Relaxed structures: Fddd Sc2S3(001) on Pm-3m BaSnO3(110)

2 cells of Sc2S3(001) on 3 of BaSnO3(110), with [100] along [1-11]; the film is strained by −2.7% and −3.3% in the plane and +1.7% along its normal. The learned potential PET-MAD placed the film on the substrate, for up to three pairs of terminations. DFT then relaxed up to 6 Å on each side of the interface, with the rest of the substrate held and the rest of the film rigid, and the same atoms of each slab alone.

The interface (21 Ba, 63 O, 48 S, 32 Sc and 21 Sn atoms), relaxed in r2SCAN+rVV10:
185
Lattice="4.1233 5.8312 0 -8.2465 5.8312 0 0 0 56" pbc="T T F"
O -6.184 4.471 7.041
O -2.061 4.47 7.041
O 2.063 4.471 7.041
Ba -4.122 5.684 8.05
Ba 0.001 5.684 8.05
Ba -4.122 11.515 8.05
O 0.001 2.621 8.193
O -4.122 8.452 8.193
O 0.001 8.452 8.193
Sn -2.06 2.974 8.29
Sn 2.063 2.974 8.29
Sn -2.06 8.805 8.29
O -6.185 7.136 9.489
O -2.061 7.136 9.489
O 2.062 7.136 9.489
O -2.065 4.23 9.861
O 2.058 4.23 9.861
O -2.065 10.061 9.861
O -0.001 0.017 11.12
Sn -6.185 5.826 11.124
O -4.124 5.848 11.12
Sn -2.062 5.826 11.124
O -0.001 5.848 11.12
Sn 2.061 5.826 11.124
Ba -0.002 2.889 11.171
Ba -4.126 8.72 11.171
Ba -0.003 8.72 11.171
O -2.062 1.458 12.593
O -6.185 4.373 12.593
O -2.062 4.373 12.593
O 2.062 4.373 12.593
O -6.185 7.289 12.593
O -2.062 7.289 12.593
Ba 0 0 14.051
O -4.123 2.916 14.051
Sn -2.062 2.916 14.051
O 0 2.916 14.051
Sn 2.062 2.916 14.051
Ba -4.123 5.831 14.051
Ba 0 5.831 14.051
O -4.123 8.747 14.051
Sn -2.062 8.747 14.051
O -2.062 1.458 15.509
O -6.185 4.373 15.509
O -2.062 4.373 15.509
O 2.062 4.373 15.509
O -6.185 7.289 15.509
O -2.062 7.289 15.509
O 0 0 16.967
Ba -4.123 2.916 16.967
Ba 0 2.916 16.967
Sn -6.185 5.831 16.967
O -4.123 5.831 16.967
Sn -2.062 5.831 16.967
O 0 5.831 16.967
Sn 2.062 5.831 16.967
Ba -4.123 8.747 16.967
O -2.062 1.458 18.424
O -6.185 4.373 18.424
O -2.062 4.373 18.424
O 2.062 4.373 18.424
O -6.185 7.289 18.424
O -2.062 7.289 18.424
Ba 0 0 19.882
O -4.123 2.916 19.882
Sn -2.062 2.916 19.882
O 0 2.916 19.882
Sn 2.062 2.916 19.882
Ba -4.123 5.831 19.882
Ba 0 5.831 19.882
O -4.123 8.747 19.882
Sn -2.062 8.747 19.882
O -2.062 1.458 21.34
O -6.185 4.373 21.34
O -2.062 4.373 21.34
O 2.062 4.373 21.34
O -6.185 7.289 21.34
O -2.062 7.289 21.34
Ba -4.115 2.918 22.74
Ba 0.003 2.909 22.715
O 0.007 0.054 22.757
Sn -6.187 5.846 22.805
O -4.116 5.825 22.784
Sn -2.066 5.828 22.816
O -0.015 5.802 22.785
Sn 2.072 5.819 22.798
Ba -4.144 8.745 22.804
O -2.141 10.144 24.106
O 1.942 7.239 24.217
O 2.202 4.392 24.288
O -2.068 4.485 24.381
O -6.078 7.169 24.423
O -2.102 7.224 24.376
O 0.006 2.776 25.215
O -4.092 2.953 25.473
Sn -2.033 2.876 25.603
Sn -2.026 8.818 25.571
Sn 1.995 2.948 25.74
Ba 0.064 5.904 25.761
O -4.132 8.622 25.832
Ba -4.177 5.829 25.906
Ba 4.102 5.833 25.864
O -6.128 4.376 26.947
O 1.174 4.13 27.121
O -1.516 1.805 27.159
Sc -0.215 3.038 28.24
S -2.284 4.618 28.172
S -6.423 7.309 28.303
S -0.585 7.617 28.33
Sc -2.451 9.264 28.651
S -4.579 10.486 28.661
Sc -3.414 3.133 30.122
S 0.625 4.552 30.244
Sc -1.378 6.062 30.17
S -1.349 1.73 30.261
S -3.438 7.531 30.281
Sc -5.526 8.944 30.276
S -5.47 4.673 30.417
Sc -7.621 6.08 30.359
S -2.463 4.581 31.996
S -0.312 7.539 31.996
Sc -0.377 3.178 32.123
S -6.565 7.534 32.128
S -4.492 10.383 32.131
Sc -2.411 8.937 32.177
S -1.381 1.704 34.037
Sc -3.455 3.138 33.983
S -5.533 4.571 34.035
S 0.652 4.571 34.035
S -3.442 7.536 34.037
Sc -5.517 8.969 33.983
Sc -4.488 6.052 35.829
Sc 1.697 6.052 35.829
Sc -0.363 3.136 35.895
S -2.44 4.575 35.863
S -6.53 7.535 35.863
S -0.345 7.535 35.863
Sc -2.425 8.967 35.895
S -4.501 10.406 35.863
S -1.417 1.655 37.69
Sc -3.457 3.14 37.741
S -5.499 4.62 37.689
S 0.686 4.62 37.689
S -3.479 7.486 37.69
Sc -5.518 8.972 37.741
S -2.45 4.572 39.643
Sc -4.489 6.055 39.591
Sc 1.696 6.055 39.591
S -6.527 7.537 39.644
S -0.342 7.537 39.644
S -4.512 10.403 39.643
Sc -7.579 6.051 41.435
Sc -1.394 6.051 41.435
S -1.408 1.66 41.469
Sc -3.457 3.137 41.504
S -5.501 4.619 41.472
S 0.684 4.619 41.472
S -3.47 7.491 41.469
Sc -5.519 8.969 41.504
S -2.412 4.621 43.297
Sc -4.487 6.055 43.349
Sc 1.698 6.056 43.349
S -6.565 7.486 43.296
S -0.381 7.486 43.296
S -4.474 10.452 43.297
Sc -7.58 6.052 45.136
Sc -1.396 6.052 45.136
S -1.398 1.66 45.239
S -5.514 4.617 45.242
S 0.671 4.617 45.242
S -3.46 7.492 45.239
S -2.428 4.576 47.009
S -6.543 7.531 47.006
S -0.358 7.531 47.006
S -4.49 10.407 47.009
Sc -0.364 3.138 47.111
Sc -4.488 6.053 47.127
Sc 1.697 6.053 47.127
Sc -2.425 8.969 47.111
Sc -7.58 6.055 48.656
Sc -1.395 6.055 48.656
S -1.295 1.62 48.926
S -5.618 4.656 48.928
S 0.567 4.656 48.928
S -3.356 7.452 48.926

The strained slab of Fddd Sc2S3(001) alone (48 S and 32 Sc atoms), relaxed in r2SCAN+rVV10:
80
Lattice="4.1233 5.8312 0 -8.2465 5.8312 0 0 0 33.6" pbc="T T F"
S -2.323 4.549 6.542
S -6.645 7.583 6.54
S -0.461 7.583 6.539
S -4.387 10.38 6.542
Sc -0.361 3.151 6.812
Sc -2.424 8.982 6.812
Sc -3.455 3.151 8.342
Sc -5.516 8.98 8.343
Sc -7.577 6.067 8.353
Sc -1.391 6.067 8.354
S -1.398 1.672 8.459
S -5.511 4.629 8.461
S 0.676 4.63 8.462
S -3.459 7.501 8.458
S -2.427 4.587 10.225
S -6.541 7.545 10.223
S -0.357 7.545 10.223
S -4.489 10.418 10.225
Sc -0.363 3.149 10.33
Sc -2.424 8.981 10.33
Sc -3.454 3.152 12.116
Sc -5.515 8.983 12.116
S -1.379 1.718 12.17
S -5.531 4.584 12.168
S 0.654 4.584 12.168
S -3.441 7.549 12.17
Sc -0.361 3.149 14.028
S -2.438 4.589 13.996
Sc -4.486 6.066 13.963
Sc 1.699 6.066 13.963
S -6.528 7.548 13.996
S -0.343 7.548 13.996
Sc -2.423 8.98 14.028
S -4.5 10.42 13.996
S -1.416 1.669 15.823
S -5.497 4.634 15.822
S 0.688 4.634 15.822
S -3.477 7.5 15.823
Sc -3.455 3.154 15.875
Sc -5.517 8.985 15.875
Sc -4.487 6.069 17.724
Sc 1.698 6.069 17.724
S -2.448 4.585 17.776
S -6.525 7.551 17.777
S -0.34 7.551 17.777
S -4.51 10.416 17.776
S -1.406 1.674 19.602
Sc -3.455 3.151 19.637
S -5.499 4.633 19.605
S 0.686 4.633 19.605
Sc -7.577 6.065 19.569
Sc -1.393 6.065 19.569
S -3.468 7.505 19.602
Sc -5.517 8.982 19.637
S -2.41 4.634 21.43
S -6.564 7.5 21.429
S -0.379 7.5 21.429
S -4.472 10.466 21.43
Sc -4.486 6.069 21.482
Sc 1.699 6.069 21.482
Sc -7.579 6.066 23.269
Sc -1.394 6.066 23.269
S -1.397 1.674 23.372
S -5.512 4.631 23.375
S 0.673 4.631 23.375
S -3.458 7.505 23.372
S -2.427 4.59 25.142
S -6.542 7.545 25.14
S -0.357 7.545 25.14
S -4.488 10.421 25.142
Sc -0.362 3.151 25.244
Sc -2.423 8.983 25.244
Sc -4.486 6.067 25.26
Sc 1.699 6.067 25.26
Sc -7.578 6.069 26.789
Sc -1.393 6.069 26.789
S -1.293 1.634 27.06
S -5.616 4.67 27.061
S 0.568 4.67 27.061
S -3.355 7.465 27.06
